Relaxed surfaces of Fe3Ge (Fm-3m)

Miller indices refer to the conventional cell with roughly a = 5.7 Å. A slab's termination, or an adsorbate's site, needn't be the most stable one. Unless it was free, the lattice is the bulk crystal's, which may come from another functional.

A (110) slab (18 Fe and 6 Ge atoms, net moment 46.1 μB), relaxed in r2SCAN:
24
Lattice="4.0682 0 0 0 5.7533 0 0 0 24.3105" pbc="T T F"
Ge 0 2.877 6.941
Fe 2.034 1.409 7.001
Fe 2.034 4.344 7.001
Fe 0 0 7.208
Ge 2.034 0 9.124
Fe 0 1.461 9.092
Fe 2.034 2.877 9.097
Fe 0 4.293 9.092
Fe 0 0 11.131
Fe 2.034 1.441 11.148
Ge 0 2.877 11.13
Fe 2.034 4.312 11.148
Ge 2.034 0 13.181
Fe 0 1.436 13.162
Fe 2.034 2.877 13.179
Fe 0 4.318 13.162
Fe 0 0 15.214
Fe 2.034 1.416 15.219
Ge 0 2.877 15.186
Fe 2.034 4.337 15.219
Fe 2.034 2.877 17.102
Fe 0 1.467 17.309
Fe 0 4.286 17.309
Ge 2.034 0 17.369

A (111) slab (24 Fe and 8 Ge atoms, net moment 61 μB), relaxed in r2SCAN with the first 10 atoms held:
32
Lattice="4.0682 0 0 0 7.0463 0 0 0 27.4266" pbc="T T F"
Fe 2.034 1.174 12.052
Fe 0 4.698 12.052
Ge 0 0 12.883
Ge 2.034 3.523 12.883
Fe 0 2.349 13.713
Fe 2.034 5.872 13.713
Fe 2.034 1.174 14.544
Fe 0 4.698 14.544
Fe 0 0 15.374
Fe 2.034 3.523 15.374
Fe 0 4.652 7.238
Fe 2.034 3.37 7.93
Fe 0 0.084 7.992
Fe 2.034 5.749 8.558
Fe 0 2.453 8.834
Ge 2.034 1.101 9.313
Ge 0 4.768 9.693
Fe 0 0.066 10.357
Fe 2.034 3.454 10.358
Fe 2.034 5.874 11.195
Fe 0 2.35 11.288
Ge 0 2.354 16.237
Ge 2.034 5.869 16.236
Fe 2.034 1.153 17.037
Fe 0 4.733 17.119
Fe 2.034 3.523 17.738
Fe 0 0.039 18
Fe 0 2.486 18.813
Fe 2.034 5.82 18.809
Ge 2.034 1.111 19.518
Ge 0 4.889 19.742
Fe 2.034 3.523 20.094

A (311) slab (36 Fe and 12 Ge atoms, net moment 94.2 μB), relaxed in r2SCAN:
48
Lattice="7.0463 0 0 2.3488 7.79 0 0 0 24.5481" pbc="T T F"
Ge 2.346 3.595 7.231
Ge 6.468 6.581 7.516
Fe 7.09 4.249 7.638
Fe 6.074 0.306 7.683
Fe 3.453 1.223 7.843
Fe 4.535 4.881 7.91
Fe 1.064 1.752 8.345
Fe 8.795 5.829 8.514
Ge 5.771 2.521 8.749
Fe 4.603 7.14 9.039
Fe 3.523 3.163 9.284
Fe 0.091 0.042 9.816
Fe 4.687 0.245 9.753
Fe 1.228 3.775 9.769
Fe 6.116 5.021 9.779
Ge 2.368 1.363 10.527
Ge 3.531 5.352 10.455
Fe 8.171 6.028 10.943
Fe 7.041 2.123 10.989
Fe 4.718 2.805 11.369
Fe 5.793 6.773 11.476
Fe 2.382 3.525 11.854
Fe 3.505 7.443 11.934
Ge 5.855 0.375 12.285
Ge 7.063 4.229 12.263
Fe 4.716 4.95 12.614
Fe 3.49 1.079 12.694
Fe 2.427 5.62 13.072
Fe 1.154 1.799 13.18
Fe 5.877 2.48 13.559
Fe 7.096 6.366 13.605
Ge 3.504 3.24 14.022
Ge 4.689 7.041 14.093
Fe 5.781 4.562 14.732
Fe 4.644 0.828 14.779
Fe 8.231 4.358 14.795
Fe 9.151 7.372 14.769
Fe 2.348 1.44 15.264
Fe 3.618 5.253 15.509
Ge 7.148 2.082 15.799
Fe 6.472 6.564 16.034
Fe 4.808 2.851 16.203
Fe 3.686 7.512 16.639
Fe 2.419 3.38 16.705
Fe 5.828 0.354 16.91
Fe 6.844 4.297 16.865
Ge 1.753 5.812 17.032
Ge 3.526 1.008 17.317
